Relaxed structures from a DFT study of an adlayer of CH on Ni(111)

They can include metastable forms and reference structures, such as a clean host or a free molecule. Learned potentials proposed many of the starting structures, and made any amorphous part.

A slab (C12H12Ni64, net moment 27.4 μB), relaxed in rev-vdW-DF2 with the first 32 atoms held:
88
Lattice="9.8909 0 0 -4.9455 8.5658 0 0 0 22.5" pbc="T T F"
Ni 0 0 6
Ni 2.473 0 6
Ni 4.946 0 6
Ni 7.418 0 6
Ni -1.236 2.141 6
Ni 1.236 2.141 6
Ni 3.709 2.141 6
Ni 6.182 2.141 6
Ni -2.473 4.283 6
Ni 0 4.283 6
Ni 2.473 4.283 6
Ni 4.946 4.283 6
Ni -3.709 6.424 6
Ni -1.236 6.424 6
Ni 1.236 6.424 6
Ni 3.709 6.424 6
Ni 0 1.428 8.019
Ni 2.473 1.428 8.019
Ni 4.946 1.428 8.019
Ni 7.418 1.428 8.019
Ni -1.236 3.569 8.019
Ni 1.236 3.569 8.019
Ni 3.709 3.569 8.019
Ni 6.182 3.569 8.019
Ni -2.473 5.71 8.019
Ni 0 5.71 8.019
Ni 2.473 5.71 8.019
Ni 4.946 5.71 8.019
Ni -3.709 7.852 8.019
Ni -1.236 7.852 8.019
Ni 1.236 7.852 8.019
Ni 3.709 7.852 8.019
Ni 1.232 0.704 10.041
Ni 3.723 0.702 10.039
Ni 6.179 0.711 10.05
Ni 8.666 0.703 10.019
Ni 2.471 2.847 10.005
Ni 0.018 2.856 10.033
Ni 4.947 2.851 10.015
Ni 7.422 2.855 10.048
Ni 1.232 5.006 10.04
Ni 3.714 4.997 9.994
Ni 6.202 4.989 10.032
Ni -2.45 7.13 10.037
Ni 2.467 7.13 10.031
Ni 4.959 7.149 10.027
Ni -1.237 5.001 10.073
Ni 0.009 7.135 10.109
Ni -1.206 2.113 12.045
Ni 2.498 4.266 12.041
Ni 4.935 4.297 12.044
Ni 2.469 0.002 12.088
Ni 7.443 0.005 12.062
Ni 3.69 2.158 12.108
Ni 6.177 2.159 12.143
Ni 0.043 4.263 12.116
Ni -3.682 6.411 12.076
Ni 3.755 6.406 12.053
Ni 1.239 2.139 12.154
Ni 4.97 0.021 12.294
Ni 7.447 4.232 12.338
Ni -1.207 6.413 12.323
Ni 1.32 6.404 12.304
Ni 4.944 8.538 12.333
C 1.34 0.723 13.347
C 8.531 0.794 13.306
C 4.898 1.541 13.34
C 2.486 2.933 13.279
C -1.072 3.411 13.312
C 6.037 3.588 13.314
C 2.685 5.585 13.287
C 4.965 6.955 13.31
C 0.071 5.598 13.386
C -2.572 5.753 13.383
C -1.329 7.927 13.37
C 1.388 7.923 13.358
H 1.433 0.739 14.443
H 8.465 0.86 14.403
H 4.848 1.596 14.437
H 2.513 2.955 14.379
H -1.034 3.345 14.409
H 5.86 3.662 14.399
H 2.76 5.527 14.383
H 4.956 6.862 14.407
H 0.062 5.526 14.483
H -2.675 5.813 14.476
H -1.397 7.982 14.466
H 1.462 7.98 14.454

A slab (C12H12Ni64, net moment 27.6 μB), relaxed in rev-vdW-DF2 with the first 32 atoms held:
88
Lattice="9.8909 0 0 -4.9455 8.5658 0 0 0 22.5" pbc="T T F"
Ni 0 0 6
Ni 2.473 0 6
Ni 4.946 0 6
Ni 7.418 0 6
Ni -1.236 2.141 6
Ni 1.236 2.141 6
Ni 3.709 2.141 6
Ni 6.182 2.141 6
Ni -2.473 4.283 6
Ni 0 4.283 6
Ni 2.473 4.283 6
Ni 4.946 4.283 6
Ni -3.709 6.424 6
Ni -1.236 6.424 6
Ni 1.236 6.424 6
Ni 3.709 6.424 6
Ni 0 1.428 8.019
Ni 2.473 1.428 8.019
Ni 4.946 1.428 8.019
Ni 7.418 1.428 8.019
Ni -1.236 3.569 8.019
Ni 1.236 3.569 8.019
Ni 3.709 3.569 8.019
Ni 6.182 3.569 8.019
Ni -2.473 5.71 8.019
Ni 0 5.71 8.019
Ni 2.473 5.71 8.019
Ni 4.946 5.71 8.019
Ni -3.709 7.852 8.019
Ni -1.236 7.852 8.019
Ni 1.236 7.852 8.019
Ni 3.709 7.852 8.019
Ni 1.244 0.702 10.04
Ni 3.703 0.707 10.009
Ni 6.195 0.716 10.046
Ni 8.649 0.706 10.044
Ni 0.006 2.851 10.017
Ni 2.465 2.853 10.021
Ni 4.958 2.859 10.046
Ni 7.423 2.855 10.023
Ni -1.234 4.997 10.017
Ni 1.24 4.995 10.029
Ni 6.176 4.99 10.043
Ni -2.476 7.145 10.039
Ni -0.004 7.127 10.021
Ni 4.937 7.129 10.043
Ni 3.726 5.001 10.069
Ni 2.489 7.144 10.069
Ni 3.712 2.123 12.035
Ni -0.006 8.563 12.034
Ni 1.265 2.14 12.128
Ni 6.198 2.142 12.144
Ni -1.202 2.162 12.123
Ni -2.431 4.291 12.125
Ni 0.038 4.298 12.113
Ni 2.458 4.25 12.084
Ni -1.217 6.438 12.126
Ni 1.21 6.413 12.082
Ni 6.182 6.414 12.101
Ni 4.945 8.559 12.101
Ni 2.498 0.006 12.302
Ni 7.386 0 12.339
Ni 4.937 4.242 12.335
Ni 3.671 6.394 12.373
C 1.151 0.731 13.329
C 3.871 0.798 13.285
C 0.046 2.885 13.29
C 3.569 3.422 13.3
C -1.181 5.012 13.291
C 2.28 5.59 13.322
C -2.495 7.043 13.329
C 1.047 7.787 13.299
C 7.471 1.531 13.353
C 6.304 3.549 13.353
C 5.059 5.75 13.403
C 3.809 7.918 13.404
H 1.075 0.745 14.427
H 3.947 0.84 14.382
H 7.538 1.599 14.448
H -0.008 2.874 14.39
H 3.503 3.371 14.397
H 6.395 3.571 14.448
H -1.217 4.974 14.39
H 2.204 5.546 14.418
H -2.522 6.973 14.426
H 0.968 7.753 14.396
H 5.17 5.793 14.496
H 3.905 7.991 14.497

A slab (C12H12Ni64, net moment 27.3 μB), relaxed in rev-vdW-DF2 with the first 32 atoms held:
88
Lattice="9.8909 0 0 -4.9455 8.5658 0 0 0 22.5" pbc="T T F"
Ni 0 0 6
Ni 2.473 0 6
Ni 4.946 0 6
Ni 7.418 0 6
Ni -1.236 2.141 6
Ni 1.236 2.141 6
Ni 3.709 2.141 6
Ni 6.182 2.141 6
Ni -2.473 4.283 6
Ni 0 4.283 6
Ni 2.473 4.283 6
Ni 4.946 4.283 6
Ni -3.709 6.424 6
Ni -1.236 6.424 6
Ni 1.236 6.424 6
Ni 3.709 6.424 6
Ni 0 1.428 8.019
Ni 2.473 1.428 8.019
Ni 4.946 1.428 8.019
Ni 7.418 1.428 8.019
Ni -1.236 3.569 8.019
Ni 1.236 3.569 8.019
Ni 3.709 3.569 8.019
Ni 6.182 3.569 8.019
Ni -2.473 5.71 8.019
Ni 0 5.71 8.019
Ni 2.473 5.71 8.019
Ni 4.946 5.71 8.019
Ni -3.709 7.852 8.019
Ni -1.236 7.852 8.019
Ni 1.236 7.852 8.019
Ni 3.709 7.852 8.019
Ni 1.234 0.714 10.049
Ni 3.722 0.706 10.028
Ni 6.178 0.697 10.019
Ni 8.669 0.7 10.029
Ni -0.003 2.857 10.011
Ni 2.472 2.857 10.049
Ni 4.946 2.865 10.034
Ni 7.415 2.856 9.996
Ni -1.239 4.999 9.996
Ni 1.256 4.991 10.029
Ni -2.481 7.132 10.034
Ni 0.012 7.15 10.019
Ni 2.501 7.122 10.027
Ni 3.72 4.99 10.112
Ni 6.168 5.005 10.067
Ni 4.957 7.132 10.112
Ni 6.208 2.091 12.042
Ni 8.615 2.154 12.046
Ni -0.031 4.31 12.046
Ni -1.18 6.427 12.042
Ni 2.497 0.011 12.066
Ni 3.711 2.115 12.066
Ni 1.189 2.169 12.146
Ni -2.413 4.248 12.064
Ni 1.261 6.426 12.062
Ni 2.483 8.544 12.062
Ni 0.023 0.028 12.299
Ni 2.46 4.249 12.299
Ni 5.013 4.208 12.336
Ni -3.61 6.402 12.337
Ni 3.748 6.402 12.303
Ni 0.016 8.556 12.35
C 3.59 0.782 13.321
C 6.344 0.773 13.31
C -0.118 1.562 13.312
C 6.418 3.399 13.292
C 1.061 3.604 13.312
C -2.207 5.59 13.292
C 0.03 6.969 13.31
C 3.714 3.396 13.368
C 2.37 5.761 13.359
C -3.557 7.934 13.368
C 3.614 7.915 13.359
C 5.006 5.675 13.455
H 3.513 0.827 14.418
H 6.438 0.835 14.404
H -0.239 1.649 14.403
H 6.492 3.355 14.389
H 0.924 3.666 14.403
H -2.131 5.548 14.388
H 0.023 6.856 14.404
H 3.687 3.3 14.463
H 2.278 5.809 14.454
H -3.487 8.005 14.463
H 3.526 7.971 14.454
H 4.982 5.689 14.555

A slab (C13H13Ni64, net moment 26.9 μB), relaxed in rev-vdW-DF2 with the first 32 atoms held:
90
Lattice="9.8909 0 0 -4.9455 8.5658 0 0 0 22.5" pbc="T T F"
Ni 0 0 6
Ni 2.473 0 6
Ni 4.946 0 6
Ni 7.418 0 6
Ni -1.236 2.141 6
Ni 1.236 2.141 6
Ni 3.709 2.141 6
Ni 6.182 2.141 6
Ni -2.473 4.283 6
Ni 0 4.283 6
Ni 2.473 4.283 6
Ni 4.946 4.283 6
Ni -3.709 6.424 6
Ni -1.236 6.424 6
Ni 1.236 6.424 6
Ni 3.709 6.424 6
Ni 0 1.428 8.019
Ni 2.473 1.428 8.019
Ni 4.946 1.428 8.019
Ni 7.418 1.428 8.019
Ni -1.236 3.569 8.019
Ni 1.236 3.569 8.019
Ni 3.709 3.569 8.019
Ni 6.182 3.569 8.019
Ni -2.473 5.71 8.019
Ni 0 5.71 8.019
Ni 2.473 5.71 8.019
Ni 4.946 5.71 8.019
Ni -3.709 7.852 8.019
Ni -1.236 7.852 8.019
Ni 1.236 7.852 8.019
Ni 3.709 7.852 8.019
Ni 1.235 0.711 10.035
Ni 3.724 0.705 10.02
Ni 6.174 0.705 10.02
Ni 8.663 0.711 10.034
Ni 0.004 2.853 10.02
Ni 2.474 2.858 10.035
Ni 4.949 2.868 10.02
Ni 7.424 2.857 10.033
Ni -1.236 4.991 10.033
Ni 1.243 4.99 10.034
Ni -2.482 7.129 10.02
Ni 0.003 7.15 10.02
Ni 2.488 7.129 10.02
Ni 3.717 4.996 10.081
Ni 6.183 4.996 10.081
Ni 4.949 7.132 10.081
Ni 2.505 0.003 12.047
Ni 7.4 0.001 12.047
Ni 3.723 2.112 12.047
Ni 6.18 2.112 12.047
Ni -1.212 6.441 12.047
Ni 1.227 6.439 12.047
Ni 1.258 2.129 12.127
Ni 8.642 2.127 12.13
Ni 0.006 4.301 12.13
Ni 0.007 0.009 12.234
Ni -2.455 4.272 12.231
Ni 2.468 4.272 12.234
Ni 4.952 4.252 12.259
Ni -3.679 6.434 12.259
Ni 3.694 6.433 12.257
Ni 0.009 8.561 12.386
C 3.567 0.796 13.317
C 6.341 0.797 13.316
C 0.006 1.478 13.334
C 3.696 3.414 13.323
C 6.209 3.416 13.323
C -1.183 3.539 13.334
C 1.195 3.538 13.334
C -2.326 5.763 13.323
C 2.342 5.764 13.323
C 0.007 6.959 13.316
C -3.581 7.94 13.323
C 3.597 7.938 13.323
C 4.953 5.706 13.393
H 3.453 0.861 14.409
H 6.455 0.863 14.408
H 0.007 1.484 14.432
H 3.681 3.335 14.42
H 6.226 3.337 14.419
H -1.176 3.535 14.431
H 1.191 3.535 14.432
H -2.25 5.788 14.419
H 2.267 5.791 14.419
H 0.007 6.826 14.408
H -3.52 7.993 14.42
H 3.537 7.99 14.419
H 4.953 5.707 14.492

A slab (C13H13Ni64, net moment 26.9 μB), relaxed in rev-vdW-DF2 with the first 32 atoms held:
90
Lattice="9.8909 0 0 -4.9455 8.5658 0 0 0 22.5" pbc="T T F"
Ni 0 0 6
Ni 2.473 0 6
Ni 4.946 0 6
Ni 7.418 0 6
Ni -1.236 2.141 6
Ni 1.236 2.141 6
Ni 3.709 2.141 6
Ni 6.182 2.141 6
Ni -2.473 4.283 6
Ni 0 4.283 6
Ni 2.473 4.283 6
Ni 4.946 4.283 6
Ni -3.709 6.424 6
Ni -1.236 6.424 6
Ni 1.236 6.424 6
Ni 3.709 6.424 6
Ni 0 1.428 8.019
Ni 2.473 1.428 8.019
Ni 4.946 1.428 8.019
Ni 7.418 1.428 8.019
Ni -1.236 3.569 8.019
Ni 1.236 3.569 8.019
Ni 3.709 3.569 8.019
Ni 6.182 3.569 8.019
Ni -2.473 5.71 8.019
Ni 0 5.71 8.019
Ni 2.473 5.71 8.019
Ni 4.946 5.71 8.019
Ni -3.709 7.852 8.019
Ni -1.236 7.852 8.019
Ni 1.236 7.852 8.019
Ni 3.709 7.852 8.019
Ni 1.243 0.702 10.029
Ni 3.718 0.707 10.038
Ni 4.959 2.848 10.026
Ni -0.011 2.851 10.019
Ni 2.474 2.856 9.997
Ni 1.248 4.99 10.029
Ni 3.709 4.995 9.997
Ni 6.192 4.993 10.038
Ni -2.455 7.128 10.042
Ni 2.471 7.15 10.019
Ni 4.959 7.138 10.029
Ni 6.186 0.715 10.082
Ni 8.657 0.712 10.066
Ni 7.419 2.851 10.082
Ni -1.242 5 10.057
Ni -0.006 7.141 10.057
Ni 1.256 2.15 12.03
Ni 3.711 6.403 12.03
Ni 2.483 0.008 12.117
Ni 3.668 2.168 12.063
Ni 0.037 4.252 12.063
Ni 4.902 4.305 12.063
Ni 1.282 6.408 12.063
Ni 6.18 6.411 12.117
Ni -1.213 2.134 12.23
Ni 2.469 4.285 12.159
Ni 2.491 8.549 12.23
Ni -4.922 8.552 12.211
Ni 4.938 0.009 12.261
Ni 6.146 2.162 12.257
Ni 7.407 4.285 12.261
Ni -1.171 6.386 12.375
C 0.148 1.478 13.304
C 4.794 1.508 13.335
C 2.425 2.803 13.267
C -1.133 3.603 13.325
C 6.037 3.66 13.335
C 3.73 5.065 13.267
C 0.233 5.576 13.312
C 1.259 7.746 13.325
C 3.74 7.699 13.304
C -3.654 7.82 13.318
C 7.417 1.428 13.373
C -2.557 5.733 13.4
C -1.298 7.914 13.4
H 0.219 1.508 14.4
H 4.72 1.552 14.431
H 2.44 2.762 14.367
H -1.088 3.64 14.423
H 5.962 3.702 14.431
H 3.773 5.072 14.367
H 0.305 5.534 14.408
H 3.75 7.622 14.4
H 1.249 7.688 14.423
H -3.655 7.821 14.416
H 7.425 1.424 14.472
H -2.631 5.722 14.496
H -1.325 7.983 14.496

A slab (C13H13Ni64, net moment 27.6 μB), relaxed in rev-vdW-DF2 with the first 32 atoms held:
90
Lattice="9.8909 0 0 -4.9455 8.5658 0 0 0 22.5" pbc="T T F"
Ni 0 0 6
Ni 2.473 0 6
Ni 4.946 0 6
Ni 7.418 0 6
Ni -1.236 2.141 6
Ni 1.236 2.141 6
Ni 3.709 2.141 6
Ni 6.182 2.141 6
Ni -2.473 4.283 6
Ni 0 4.283 6
Ni 2.473 4.283 6
Ni 4.946 4.283 6
Ni -3.709 6.424 6
Ni -1.236 6.424 6
Ni 1.236 6.424 6
Ni 3.709 6.424 6
Ni 0 1.428 8.019
Ni 2.473 1.428 8.019
Ni 4.946 1.428 8.019
Ni 7.418 1.428 8.019
Ni -1.236 3.569 8.019
Ni 1.236 3.569 8.019
Ni 3.709 3.569 8.019
Ni 6.182 3.569 8.019
Ni -2.473 5.71 8.019
Ni 0 5.71 8.019
Ni 2.473 5.71 8.019
Ni 4.946 5.71 8.019
Ni -3.709 7.852 8.019
Ni -1.236 7.852 8.019
Ni 1.236 7.852 8.019
Ni 3.709 7.852 8.019
Ni 1.229 0.705 10.015
Ni 3.713 0.723 10.023
Ni 6.196 0.706 10.014
Ni 8.658 0.722 10.029
Ni 2.486 2.848 10.024
Ni 4.94 2.847 10.023
Ni -0.006 2.864 10.045
Ni 7.431 2.864 10.044
Ni 1.226 4.997 10.045
Ni 3.713 5.007 10.015
Ni 6.2 4.996 10.044
Ni -2.463 7.122 10.044
Ni -0.001 7.123 10.044
Ni 2.467 7.131 10.029
Ni 4.958 7.131 10.029
Ni -1.233 4.995 10.088
Ni 0.039 0.016 12.123
Ni 2.486 0.02 12.052
Ni 4.947 0.021 12.052
Ni 7.396 0.013 12.118
Ni 1.265 2.132 12.052
Ni 6.164 2.13 12.052
Ni 2.495 4.263 12.052
Ni 4.935 4.262 12.052
Ni 3.715 6.383 12.124
Ni 8.66 2.123 12.228
Ni 1.255 6.429 12.228
Ni 6.175 6.428 12.227
Ni 0.028 4.267 12.258
Ni 7.402 4.266 12.261
Ni -1.23 6.447 12.261
Ni 3.714 2.139 12.381
C 8.66 0.645 13.323
C 2.33 1.338 13.318
C 5.098 1.34 13.319
C 0.119 2.761 13.325
C 7.308 2.759 13.326
C 3.716 3.737 13.318
C 1.378 4.941 13.325
C 6.05 4.941 13.325
C 2.535 7.168 13.323
C 4.895 7.168 13.324
C -2.491 7.28 13.325
C 0.028 7.282 13.326
C -1.232 4.994 13.4
H 8.657 0.648 14.422
H 2.221 1.276 14.411
H 5.207 1.277 14.411
H 0.178 2.711 14.422
H 7.249 2.708 14.423
H 3.715 3.863 14.411
H 1.451 4.915 14.422
H 5.975 4.916 14.422
H 2.53 7.169 14.422
H 4.897 7.166 14.422
H -2.506 7.357 14.422
H 0.042 7.358 14.423
H -1.231 4.994 14.5

A slab (C13H13Ni64, net moment 26.8 μB), relaxed in rev-vdW-DF2 with the first 32 atoms held:
90
Lattice="9.8909 0 0 -4.9455 8.5658 0 0 0 22.5" pbc="T T F"
Ni 0 0 6
Ni 2.473 0 6
Ni 4.946 0 6
Ni 7.418 0 6
Ni -1.236 2.141 6
Ni 1.236 2.141 6
Ni 3.709 2.141 6
Ni 6.182 2.141 6
Ni -2.473 4.283 6
Ni 0 4.283 6
Ni 2.473 4.283 6
Ni 4.946 4.283 6
Ni -3.709 6.424 6
Ni -1.236 6.424 6
Ni 1.236 6.424 6
Ni 3.709 6.424 6
Ni 0 1.428 8.019
Ni 2.473 1.428 8.019
Ni 4.946 1.428 8.019
Ni 7.418 1.428 8.019
Ni -1.236 3.569 8.019
Ni 1.236 3.569 8.019
Ni 3.709 3.569 8.019
Ni 6.182 3.569 8.019
Ni -2.473 5.71 8.019
Ni 0 5.71 8.019
Ni 2.473 5.71 8.019
Ni 4.946 5.71 8.019
Ni -3.709 7.852 8.019
Ni -1.236 7.852 8.019
Ni 1.236 7.852 8.019
Ni 3.709 7.852 8.019
Ni 1.239 0.698 10.049
Ni 4.948 2.846 10.024
Ni 7.422 2.847 10.025
Ni 0.003 2.851 10.032
Ni 2.475 2.851 10.032
Ni -1.237 5.007 10.01
Ni 1.239 4.994 10.043
Ni 3.715 5.007 10.01
Ni 6.185 4.998 9.989
Ni -2.461 7.146 10.036
Ni 4.941 7.146 10.037
Ni 3.714 0.712 10.079
Ni 6.186 0.7 10.06
Ni 8.657 0.712 10.078
Ni 0.014 7.145 10.059
Ni 2.466 7.145 10.059
Ni 1.243 2.172 12.079
Ni 6.188 2.177 12.083
Ni 0.007 4.263 12.076
Ni 2.477 4.263 12.077
Ni 4.971 4.301 12.062
Ni 7.404 4.301 12.065
Ni -1.246 6.39 12.111
Ni 3.731 6.39 12.109
Ni 6.187 6.395 12.053
Ni -1.233 2.179 12.203
Ni 3.718 2.179 12.203
Ni -4.928 8.563 12.25
Ni -2.479 8.562 12.249
Ni 1.242 6.374 12.269
Ni -0.008 8.564 12.292
Ni 2.493 8.564 12.291
C 6.186 4.997 13.249
C 0.071 1.513 13.323
C 2.415 1.512 13.323
C 5.013 1.52 13.337
C 7.363 1.519 13.336
C -1.277 3.688 13.284
C 3.764 3.688 13.283
C -0.072 5.616 13.317
C 2.558 5.616 13.317
C -3.703 7.688 13.332
C -1.268 7.742 13.361
C 3.753 7.741 13.36
C 1.243 7.821 13.422
H 0.075 1.526 14.422
H 2.411 1.526 14.422
H 5.018 1.557 14.435
H 7.359 1.556 14.434
H -1.331 3.714 14.38
H 3.819 3.715 14.38
H 6.185 4.998 14.35
H -0.094 5.613 14.415
H 2.581 5.613 14.415
H -3.703 7.597 14.428
H -1.272 7.7 14.46
H 3.757 7.7 14.459
H 1.243 7.806 14.521

A slab (C14H14Ni64, net moment 26.4 μB), relaxed in rev-vdW-DF2 with the first 32 atoms held:
92
Lattice="9.8909 0 0 -4.9455 8.5658 0 0 0 22.5" pbc="T T F"
Ni 0 0 6
Ni 2.473 0 6
Ni 4.946 0 6
Ni 7.418 0 6
Ni -1.236 2.141 6
Ni 1.236 2.141 6
Ni 3.709 2.141 6
Ni 6.182 2.141 6
Ni -2.473 4.283 6
Ni 0 4.283 6
Ni 2.473 4.283 6
Ni 4.946 4.283 6
Ni -3.709 6.424 6
Ni -1.236 6.424 6
Ni 1.236 6.424 6
Ni 3.709 6.424 6
Ni 0 1.428 8.019
Ni 2.473 1.428 8.019
Ni 4.946 1.428 8.019
Ni 7.418 1.428 8.019
Ni -1.236 3.569 8.019
Ni 1.236 3.569 8.019
Ni 3.709 3.569 8.019
Ni 6.182 3.569 8.019
Ni -2.473 5.71 8.019
Ni 0 5.71 8.019
Ni 2.473 5.71 8.019
Ni 4.946 5.71 8.019
Ni -3.709 7.852 8.019
Ni -1.236 7.852 8.019
Ni 1.236 7.852 8.019
Ni 3.709 7.852 8.019
Ni 4.946 2.844 10.017
Ni 7.425 2.843 10.017
Ni -1.223 4.997 10.017
Ni 3.703 4.997 10.017
Ni 6.185 4.995 9.971
Ni -2.462 7.144 10.017
Ni 4.942 7.144 10.017
Ni 1.24 0.714 10.061
Ni 3.712 0.712 10.071
Ni 6.186 0.698 10.05
Ni 8.659 0.712 10.071
Ni 0.006 2.852 10.062
Ni 2.474 2.852 10.061
Ni 1.24 4.994 10.071
Ni 0.015 7.143 10.05
Ni 2.465 7.143 10.05
Ni 4.984 4.299 12.022
Ni 7.391 4.298 12.021
Ni 6.187 6.383 12.022
Ni 6.187 2.175 12.068
Ni -1.263 6.404 12.068
Ni 3.746 6.403 12.068
Ni 1.241 2.139 12.214
Ni 3.735 2.162 12.206
Ni 8.638 2.161 12.206
Ni -0.025 4.287 12.206
Ni 2.508 4.287 12.205
Ni -2.478 8.533 12.206
Ni 4.959 8.533 12.205
Ni 4.94 0.003 12.268
Ni 7.433 0.003 12.267
Ni 1.241 6.41 12.267
C 6.188 4.993 13.222
C -0.013 1.414 13.343
C 2.497 1.414 13.343
C 5.031 1.51 13.335
C 7.343 1.509 13.335
C 1.242 3.587 13.343
C -1.387 3.656 13.297
C 3.871 3.656 13.296
C -0.108 5.735 13.335
C 2.592 5.736 13.335
C -3.704 7.669 13.296
C -1.265 7.737 13.335
C 3.747 7.737 13.334
C 1.242 7.849 13.416
H 6.188 4.993 14.322
H -0.024 1.406 14.443
H 2.509 1.407 14.443
H 5.038 1.531 14.434
H 7.337 1.53 14.433
H 1.243 3.6 14.443
H -1.45 3.692 14.394
H 3.934 3.693 14.393
H -0.129 5.729 14.433
H 2.612 5.729 14.433
H -3.704 7.596 14.393
H -1.28 7.721 14.434
H 3.763 7.721 14.433
H 1.242 7.849 14.515

A slab (C14H14Ni64, net moment 26.2 μB), relaxed in rev-vdW-DF2 with the first 32 atoms held:
92
Lattice="9.8909 0 0 -4.9455 8.5658 0 0 0 22.5" pbc="T T F"
Ni 0 0 6
Ni 2.473 0 6
Ni 4.946 0 6
Ni 7.418 0 6
Ni -1.236 2.141 6
Ni 1.236 2.141 6
Ni 3.709 2.141 6
Ni 6.182 2.141 6
Ni -2.473 4.283 6
Ni 0 4.283 6
Ni 2.473 4.283 6
Ni 4.946 4.283 6
Ni -3.709 6.424 6
Ni -1.236 6.424 6
Ni 1.236 6.424 6
Ni 3.709 6.424 6
Ni 0 1.428 8.019
Ni 2.473 1.428 8.019
Ni 4.946 1.428 8.019
Ni 7.418 1.428 8.019
Ni -1.236 3.569 8.019
Ni 1.236 3.569 8.019
Ni 3.709 3.569 8.019
Ni 6.182 3.569 8.019
Ni -2.473 5.71 8.019
Ni 0 5.71 8.019
Ni 2.473 5.71 8.019
Ni 4.946 5.71 8.019
Ni -3.709 7.852 8.019
Ni -1.236 7.852 8.019
Ni 1.236 7.852 8.019
Ni 3.709 7.852 8.019
Ni 3.709 0.71 10.03
Ni 6.183 0.712 10.014
Ni 2.461 2.845 10.021
Ni 4.947 2.852 10.014
Ni 7.436 2.861 10.039
Ni 1.236 4.993 10.03
Ni 3.71 4.995 10.014
Ni -0.011 7.128 10.021
Ni 2.475 7.135 10.014
Ni 4.963 7.144 10.039
Ni 1.237 0.712 10.072
Ni 8.662 0.714 10.054
Ni 0.002 2.85 10.071
Ni -1.236 4.995 10.072
Ni 6.189 4.997 10.054
Ni -2.47 7.133 10.071
Ni 6.15 2.117 12.046
Ni 3.677 6.4 12.046
Ni 4.963 0.022 12.075
Ni 3.742 2.136 12.073
Ni 2.49 4.305 12.075
Ni 4.932 4.269 12.14
Ni 1.269 6.419 12.073
Ni 2.459 8.552 12.14
Ni 2.496 0.007 12.198
Ni 8.639 2.127 12.229
Ni 0.023 4.29 12.198
Ni 7.403 4.268 12.229
Ni 6.167 6.409 12.229
Ni 4.93 8.551 12.229
Ni 1.266 2.152 12.258
Ni -1.206 6.435 12.258
C 7.292 1.422 13.292
C 2.602 1.455 13.334
C 3.675 3.542 13.27
C 6.12 3.453 13.292
C 1.331 3.657 13.335
C 0.129 5.738 13.334
C 4.82 5.705 13.292
C 3.648 7.736 13.292
C 1.202 7.825 13.27
C -1.142 7.94 13.335
C 0.004 1.423 13.374
C -1.221 3.572 13.36
C -2.469 5.706 13.374
C -3.694 7.854 13.36
H 7.271 1.403 14.39
H 2.632 1.453 14.432
H 6.093 3.443 14.39
H 3.676 3.54 14.367
H 1.344 3.683 14.433
H 0.159 5.736 14.432
H 4.798 5.686 14.39
H 3.621 7.726 14.39
H 1.203 7.823 14.367
H -1.129 7.965 14.433
H -0.008 1.417 14.473
H -1.2 3.583 14.459
H -2.481 5.7 14.473
H -3.673 7.866 14.459

A slab (C14H14Ni64, net moment 27.5 μB), relaxed in rev-vdW-DF2 with the first 32 atoms held:
92
Lattice="9.8909 0 0 -4.9455 8.5658 0 0 0 22.5" pbc="T T F"
Ni 0 0 6
Ni 2.473 0 6
Ni 4.946 0 6
Ni 7.418 0 6
Ni -1.236 2.141 6
Ni 1.236 2.141 6
Ni 3.709 2.141 6
Ni 6.182 2.141 6
Ni -2.473 4.283 6
Ni 0 4.283 6
Ni 2.473 4.283 6
Ni 4.946 4.283 6
Ni -3.709 6.424 6
Ni -1.236 6.424 6
Ni 1.236 6.424 6
Ni 3.709 6.424 6
Ni 0 1.428 8.019
Ni 2.473 1.428 8.019
Ni 4.946 1.428 8.019
Ni 7.418 1.428 8.019
Ni -1.236 3.569 8.019
Ni 1.236 3.569 8.019
Ni 3.709 3.569 8.019
Ni 6.182 3.569 8.019
Ni -2.473 5.71 8.019
Ni 0 5.71 8.019
Ni 2.473 5.71 8.019
Ni 4.946 5.71 8.019
Ni -3.709 7.852 8.019
Ni -1.236 7.852 8.019
Ni 1.236 7.852 8.019
Ni 3.709 7.852 8.019
Ni 1.224 0.713 10.039
Ni 3.697 0.703 10.001
Ni 6.201 0.703 10.001
Ni 8.674 0.713 10.039
Ni 2.464 2.86 10.028
Ni 4.949 2.871 10.001
Ni 7.434 2.86 10.028
Ni 3.703 5.007 10.039
Ni 6.196 5.007 10.039
Ni -2.475 7.121 10.039
Ni 0.004 7.122 10.028
Ni 2.483 7.121 10.039
Ni 0.004 2.855 10.066
Ni -1.232 4.994 10.066
Ni 1.239 4.993 10.065
Ni 4.949 7.136 10.073
Ni 4.951 0.036 12.034
Ni 3.746 2.12 12.031
Ni 6.153 2.118 12.035
Ni 2.522 0.021 12.073
Ni 7.381 0.021 12.074
Ni 4.952 4.23 12.073
Ni 1.272 2.131 12.203
Ni 8.63 2.13 12.203
Ni 0.006 4.279 12.217
Ni 2.499 4.257 12.202
Ni 7.404 4.254 12.205
Ni -1.22 6.451 12.204
Ni 1.233 6.452 12.202
Ni 0.007 0.007 12.259
Ni -3.692 6.414 12.262
Ni 3.706 6.415 12.26
C 4.947 1.426 13.236
C 1.355 0.681 13.334
C 8.549 0.68 13.334
C 0.005 2.829 13.345
C 2.628 2.765 13.301
C 7.272 2.763 13.302
C 3.796 4.91 13.334
C 6.106 4.909 13.335
C -1.251 5.005 13.346
C 1.262 5.006 13.345
C -2.435 7.247 13.335
C 2.449 7.246 13.334
C 0.006 7.311 13.301
C 4.952 7.135 13.41
H 4.947 1.425 14.337
H 1.369 0.694 14.433
H 8.537 0.693 14.433
H 2.684 2.733 14.399
H 7.217 2.729 14.4
H 0.004 2.817 14.445
H 3.792 4.892 14.433
H 6.108 4.889 14.434
H -1.261 5.011 14.446
H 1.271 5.013 14.445
H -2.416 7.256 14.434
H 2.431 7.251 14.433
H 0.007 7.375 14.399
H 4.951 7.135 14.508
